Relaxed point defects in SrLaZnRuO6 (P21)

Each is one defect in a periodic cell, named by the atoms that it adds and removes. Nearby atoms may have rearranged, and its site needn't be the most stable one. Unless it was free, the lattice is the bulk crystal's, which may come from another functional.

One O vacancy (La8O47Ru8Sr8Zn8, net moment 0.3 μB), relaxed in r2SCAN:
79
Lattice="-5.5826 -5.601 7.9075 -11.1652 0 15.8151 -11.1878 0 -0.0006" pbc="T T T"
Ru -4.231 0 1.988
O -11.301 -1.195 2.154
O -5.74 -1.199 2.16
O -3.904 -0.026 3.877
O -7.355 -2.863 4.046
O -12.903 -2.792 4.037
Sr -9.84 -2.621 3.973
Sr -4.215 -2.622 3.992
O -10.966 -3.971 5.747
O -5.419 -3.985 5.718
O -5.858 -1.24 5.721
O -11.425 -1.1 5.744
Ru -12.558 -2.783 5.929
Ru -6.955 -2.822 5.922
Zn -9.708 -0.114 5.932
Zn -4.197 -0.017 5.909
O -13.733 -4.375 6.261
O -8.136 -4.361 6.294
O -14.159 -1.608 6.278
O -8.5 -1.648 6.316
O -10.182 -5.594 7.949
La -15.323 -3.009 7.868
La -9.775 -3.043 7.883
O -12.195 -2.748 7.868
O -6.555 -2.747 7.866
La -12.622 -0.221 7.903
La -7.013 -0.194 7.914
O -15.752 -5.548 7.957
O -13.832 -4.422 9.529
O -8.273 -4.415 9.516
O -14.224 -1.558 9.537
O -8.613 -1.535 9.472
Ru -15.38 -5.596 9.896
Zn -18.183 -2.815 9.912
Zn -12.586 -2.809 9.92
Ru -9.794 0 9.889
O -16.526 -4.055 10.065
O -10.949 -4.047 10.073
O -11.33 -1.159 10.059
O -16.948 -1.145 10.096
Sr -18.212 -5.576 11.79
O -15.054 -5.565 11.815
Sr -12.531 -5.45 11.838
Sr -15.395 -2.639 11.786
O -14.996 -0.082 11.771
O -9.384 -0.126 11.755
O -18.457 -2.994 11.928
O -12.931 -2.853 11.936
Sr -9.801 -2.683 11.856
O -11.059 -3.985 13.642
O -16.904 -1.396 13.568
O -11.421 -1.26 13.634
Ru -18.165 -2.837 13.816
Ru -12.573 -2.797 13.821
Zn -15.348 -0.021 13.78
Zn -9.751 -0.014 13.771
O -19.331 -4.365 14.176
O -13.862 -4.294 14.188
O -19.735 -1.575 14.231
O -14.077 -1.593 14.208
O -17.688 -2.832 15.727
O -15.798 -5.408 15.83
La -20.96 -2.97 15.833
O -12.199 -2.748 15.777
La -18.199 -0.193 15.81
La -12.563 -0.174 15.82
O -21.379 -5.499 15.868
La -15.279 -2.914 15.914
O -19.43 -4.421 17.434
O -13.822 -4.417 17.456
O -19.743 -1.535 17.453
O -14.142 -1.515 17.506
Ru -20.978 -5.6 17.807
Zn -23.739 -2.835 17.847
Zn -18.158 -2.845 17.836
O -22.089 -4.03 18.03
O -16.486 -4.037 18.068
Sr -23.669 -5.396 19.818
Sr -18.103 -5.444 19.768
